Relaxed surfaces of Ba3Cu11 (Immm)

Miller indices refer to the conventional cell with roughly a = 4.2 Å, b = 10.7 Å, c = 12.3 Å. A slab's termination, or an adsorbate's site, needn't be the most stable one. Unless it was free, the lattice is the bulk crystal's, which may come from another functional.

A (114) slab (15 Ba and 55 Cu atoms), relaxed in r2SCAN+rVV10 with the first 25 atoms held:
70
Lattice="10.1792 0 0 -2.7236 10.8243 0 0 0 27.8661" pbc="T T F"
Cu -0.273 4.452 11.916
Cu 1.317 6.371 12.041
Ba 7.641 6.713 12.212
Cu 3.786 7.055 12.383
Cu 5.375 8.973 12.508
Ba 2.845 3.909 12.712
Cu 7.452 10.214 12.747
Cu 1.988 0.77 12.948
Cu 4.343 1.44 13.423
Cu 0.097 2.419 13.415
Cu 6.03 3.399 13.407
Cu 8.385 4.069 13.882
Ba 7.528 0.93 14.117
Cu 0.197 5.45 14.082
Cu 2.274 6.69 14.322
Cu 3.863 8.609 14.447
Ba 0.008 8.95 14.618
Cu 6.333 9.292 14.789
Cu 0.466 0.387 14.914
Ba 5.392 6.147 15.119
Cu 2.543 1.627 15.154
Cu 4.535 3.007 15.354
Cu 6.89 3.678 15.829
Cu 2.644 4.657 15.821
Cu 8.577 5.636 15.813
Ba 5.274 10.165 7.612
Cu 4.324 7.206 8.252
Ba 0.018 7.047 8.391
Cu 6.68 7.659 8.886
Cu -1.733 9.424 8.876
Cu 2.725 8.913 8.963
Cu 0.61 10.239 9.178
Ba 5.285 4.343 9.416
Cu 5.498 0.521 9.479
Cu 7.46 2.08 9.622
Cu 8.835 4.197 9.759
Ba 0.49 1.703 9.976
Cu 1.142 4.915 10.086
Cu 2.851 6.624 10.1
Cu 4.739 8.166 10.358
Cu 6.823 9.415 10.573
Cu 4.821 10.776 10.799
Cu 3.536 1.085 11.019
Cu -0.94 9.984 11.077
Cu 5.83 1.828 11.485
Cu 7.82 3.209 11.716
Ba 2.104 9.435 11.885
Cu 0.813 6.225 16.273
Cu 2.898 7.441 16.543
Ba -0.187 3.13 16.738
Cu 4.848 8.9 16.71
Cu 6.575 10.628 16.792
Cu 1.498 0.57 17.125
Ba 4.897 0.291 17.285
Cu 2.964 2.738 17.259
Cu 4.948 4.14 17.455
Cu 7.101 5.269 17.713
Cu 4.891 6.692 18.032
Cu 1 7.914 17.999
Cu -0.742 6.108 18.057
Cu 3.39 8.546 18.616
Cu 5.088 10.326 18.659
Ba 7.684 8.458 18.778
Cu 9.945 0.765 18.887
Cu 1.915 1.824 19.152
Cu 4.108 2.981 19.393
Ba 2.205 5.431 19.443
Cu 5.622 4.966 19.607
Cu 8.032 5.448 19.875
Ba 7.386 2.425 19.953

A (021) slab (15 Ba and 55 Cu atoms), relaxed in r2SCAN+rVV10 with the first 24 atoms held:
70
Lattice="4.1574 0 0 0 26.7159 0 0 0 27.5835" pbc="T T F"
Cu 0 9.64 11.725
Cu 2.079 21.585 11.839
Cu 2.079 24.069 12.158
Cu 0 22.712 12.404
Ba 0 3.906 12.522
Cu 0 11.937 12.674
Cu 2.079 10.413 12.867
Ba 2.079 18.444 13.019
Cu 2.079 26.354 13.137
Cu 0 24.997 13.383
Cu 0 0.765 13.703
Cu 2.079 12.71 13.816
Ba 0 7.334 13.964
Cu 0 20.691 13.964
Cu 2.079 1.957 14.112
Cu 0 13.902 14.226
Cu 0 16.386 14.545
Cu 2.079 15.029 14.791
Ba 2.079 22.938 14.909
Cu 2.079 4.254 15.061
Cu 0 2.73 15.254
Ba 0 10.761 15.406
Cu 0 18.671 15.524
Cu 2.079 17.314 15.77
Cu 0 0.534 7.986
Cu 2.079 25.858 8.103
Ba 2.079 6.88 8.162
Cu 2.079 15.073 8.737
Cu 2.079 1.365 8.997
Ba 0 22.408 9.22
Cu 0 13.921 9.258
Cu 0 16.266 9.257
Cu 0 8.98 9.424
Cu 2.079 17.417 9.549
Cu 0 2.428 9.637
Ba 2.079 11.404 9.698
Cu 0 4.951 9.793
Cu 2.079 3.646 9.916
Cu 0 18.523 10.059
Cu 2.079 19.777 10.227
Ba 0 26.019 10.613
Cu 0 7.137 10.857
Cu 2.079 5.896 10.975
Cu 2.079 8.416 11.245
Cu 2.079 1.641 11.522
Cu 0 20.415 11.5
Ba 2.079 14.874 11.677
Cu 0 5.026 16.11
Cu 2.079 19.745 16.125
Ba 2.079 26.495 16.244
Cu 2.079 13.067 16.348
Cu 0 21.008 16.348
Cu 2.079 6.231 16.662
Cu 2.079 8.739 16.927
Cu 0 7.509 17.048
Ba 0 15.403 17.454
Cu 2.079 21.652 17.654
Cu 0 22.89 17.841
Cu 2.079 10.959 17.986
Cu 0 9.682 18.131
Cu 0 12.219 18.127
Ba 2.079 3.25 18.213
Cu 0 5.643 18.439
Cu 2.079 23.974 18.412
Cu 0 0.755 18.668
Cu 2.079 13.223 18.746
Cu 0 25.129 18.686
Ba 0 19.443 18.772
Cu 2.079 26.326 19.189
Ba 2.079 7.727 19.736

A (110) slab (18 Ba and 66 Cu atoms), relaxed in r2SCAN+rVV10 with the first 34 atoms held:
84
Lattice="11.1617 0 0 0 12.313 0 0 0 27.3747" pbc="T T F"
Ba 9.613 0 11.758
Ba 4.032 2.438 11.758
Ba 9.613 3.719 11.758
Ba 4.032 6.157 11.758
Ba 9.613 8.594 11.758
Ba 4.032 9.875 11.758
Cu 6.172 0 12.617
Cu 0.591 6.157 12.617
Cu 1.197 1.258 12.86
Cu 6.792 2.413 12.866
Cu 1.212 3.743 12.866
Cu 6.778 4.899 12.86
Cu 6.778 7.414 12.86
Cu 1.212 8.57 12.866
Cu 6.792 9.9 12.866
Cu 1.197 11.055 12.86
Cu 3.258 0 13.687
Cu 8.839 6.157 13.687
Cu 5.319 1.258 14.515
Cu 10.885 2.413 14.509
Cu 5.305 3.743 14.509
Cu 10.9 4.899 14.515
Cu 10.9 7.414 14.515
Cu 5.305 8.57 14.509
Cu 10.885 9.9 14.509
Cu 5.319 11.055 14.515
Cu 0.344 0 14.758
Cu 5.925 6.157 14.758
Ba 8.065 0 15.616
Ba 2.484 2.438 15.616
Ba 8.065 3.719 15.616
Ba 2.484 6.157 15.616
Ba 8.065 8.594 15.616
Ba 2.484 9.875 15.616
Ba 5.601 2.904 7.913
Ba 5.601 9.409 7.913
Ba 11.146 0 8.208
Cu 7.731 0 8.855
Cu 2.563 6.157 9.02
Cu 2.945 1.238 9.124
Cu 2.613 3.667 9.118
Cu 8.453 4.886 9.142
Cu 8.453 7.427 9.142
Cu 2.613 8.646 9.118
Cu 2.945 11.075 9.124
Cu 8.393 2.377 9.184
Cu 8.393 9.936 9.184
Cu 5.049 0 9.481
Cu 10.479 6.157 9.791
Cu 1.211 2.374 10.627
Cu 1.211 9.939 10.627
Cu 6.802 1.276 10.653
Cu 6.873 3.736 10.677
Cu 1.262 4.903 10.652
Cu 1.262 7.41 10.652
Cu 6.873 8.577 10.677
Cu 6.802 11.037 10.653
Cu 7.317 6.157 10.833
Cu 1.773 0 10.873
Cu 4.78 0 16.542
Cu 10.324 6.157 16.502
Cu 10.835 1.254 16.723
Cu 5.224 2.42 16.698
Cu 10.886 3.782 16.748
Cu 5.295 4.88 16.721
Cu 5.295 7.433 16.721
Cu 10.886 8.531 16.748
Cu 5.224 9.893 16.698
Cu 10.835 11.059 16.723
Cu 1.618 0 17.583
Cu 7.048 6.157 17.893
Cu 3.644 1.27 18.233
Cu 3.704 3.779 18.19
Cu 3.704 8.534 18.19
Cu 3.644 11.043 18.233
Cu 9.484 2.49 18.257
Cu 9.152 4.918 18.251
Cu 9.152 7.395 18.251
Cu 9.484 9.823 18.257
Cu 9.534 0 18.354
Cu 4.366 6.157 18.52
Ba 0.951 6.157 19.166
Ba 6.496 3.252 19.462
Ba 6.496 9.061 19.462

A (001) slab (6 Ba and 22 Cu atoms), relaxed in r2SCAN+rVV10 with the first 10 atoms held:
28
Lattice="4.1574 0 0 0 10.3585 0 0 0 26.8319" pbc="T T F"
Cu 2.079 2.221 11.596
Cu 2.079 8.137 11.596
Ba 0 0 12.775
Cu 0 2.974 12.751
Cu 0 7.384 12.751
Cu 2.079 2.205 14.081
Ba 2.079 5.179 14.057
Cu 2.079 8.153 14.081
Cu 0 2.958 15.236
Cu 0 7.4 15.236
Ba 0 0 7.725
Cu 0 3.182 8.287
Cu 0 7.176 8.287
Cu 2.079 2.172 9.068
Cu 2.079 8.186 9.068
Ba 2.079 5.179 10.116
Cu 2.079 0 10.259
Cu 0 2.01 10.364
Cu 0 8.349 10.364
Cu 2.079 3.169 16.467
Cu 2.079 7.189 16.467
Cu 0 5.179 16.573
Ba 0 0 16.716
Cu 0 3.007 17.764
Cu 0 7.352 17.764
Cu 2.079 1.997 18.545
Cu 2.079 8.361 18.545
Ba 2.079 5.179 19.107

A (031) slab (12 Ba and 44 Cu atoms), relaxed in r2SCAN+rVV10 with the first 23 atoms held:
56
Lattice="4.1574 0 0 2.0787 19.182 0 0 0 29.9144" pbc="T T F"
Ba 4.157 15.436 12.229
Cu 2.079 8.937 12.696
Cu 2.079 17.784 12.887
Cu 4.157 7.448 13.078
Ba 2.079 0.949 13.545
Cu 4.157 9.846 13.733
Cu 2.079 11.08 13.991
Cu 2.079 13.584 13.999
Cu 4.157 12.268 14.412
Ba 2.079 4.529 14.549
Cu 2.079 15.973 14.686
Cu 4.157 14.657 15.099
Cu 4.157 17.161 15.107
Cu 2.079 18.395 15.365
Ba 2.079 8.11 15.553
Cu 4.157 1.61 16.021
Cu 4.157 10.457 16.211
Cu 2.079 0.122 16.402
Ba 2.079 12.804 16.87
Cu 2.079 2.52 17.058
Cu 4.157 3.754 17.316
Cu 4.157 6.258 17.324
Cu 2.079 4.942 17.737
Ba 2.082 18.766 8.11
Ba 4.152 3.724 8.749
Cu 4.157 16.251 9.374
Cu 2.078 14.852 9.718
Cu 2.074 5.749 9.95
Ba 4.155 8.055 10.052
Cu 2.078 1.647 10.486
Cu 2.078 17.091 10.501
Cu 4.157 18.344 10.705
Cu 4.156 0.357 11.093
Cu 2.078 3.931 11.447
Ba 4.15 11.902 11.355
Cu 4.157 2.719 11.627
Cu 4.157 5.253 11.742
Cu 2.079 6.531 12.198
Ba 2.076 16.345 17.73
Cu 4.157 8.637 18.07
Cu 2.08 7.318 18.327
Cu 2.078 9.862 18.266
Cu 4.157 11.02 18.713
Ba 4.156 0.588 18.797
Cu 2.072 3.158 19.449
Cu 4.157 13.3 19.603
Cu 2.078 11.969 19.676
Cu 2.078 14.423 20.141
Cu 4.156 15.688 20.275
Ba 4.159 5.827 20.373
Cu 2.078 16.848 20.803
Cu 4.156 18.074 20.947
Cu 4.156 2.611 21.117
Cu 2.077 1.311 21.243
Cu 4.156 0.039 21.631
Cu 2.078 3.661 21.757
